Relaxed structures from a DFT study of gaseous AlMe2F; name: fluorodimethylaluminium

They can include metastable forms and fragments. An ion may have rearranged or come apart. Learned potentials proposed many of the starting structures.

The neutral form of AlMe2F (1 Al, 2 C, 1 F and 6 H atoms, singlet), relaxed in ωB97X-D3(BJ):
10
pbc="F F F"
Al 0.259 -0.584 -0.013
C -1.639 -0.451 -0.408
H -2.213 -1.196 0.15
H -1.824 -0.647 -1.47
H -2.049 0.537 -0.18
C 1.449 0.882 0.448
H 0.94 1.657 1.027
H 1.827 1.364 -0.461
H 2.318 0.541 1.015
F 0.932 -2.104 -0.109

The cation of AlMe2F (1 Al, 2 C, 1 F and 6 H atoms, charge +1, doublet), relaxed in ωB97X-D3(BJ):
10
pbc="F F F"
Al 0.547 -0.696 0.084
C -1.555 -0.563 -0.507
H -1.893 -1.26 0.264
H -1.385 -0.97 -1.507
H -1.863 0.475 -0.427
C 1.2 1.083 0.461
H 0.656 1.505 1.308
H 1.08 1.721 -0.416
H 2.261 0.968 0.708
F 0.952 -2.264 0.034

The anion of AlMe2F (1 Al, 2 C, 1 F and 6 H atoms, charge -1, doublet), relaxed in ωB97X-D3(BJ):
10
pbc="F F F"
Al 0.815 -0.486 0.079
C 0.613 1.176 -1.03
H 1.47 1.35 -1.69
H -0.283 1.094 -1.663
H 0.494 2.066 -0.4
C -0.784 -0.797 1.251
H -1.69 -0.877 0.631
H -0.935 0.032 1.953
H -0.703 -1.719 1.839
F 1.004 -1.841 -0.971
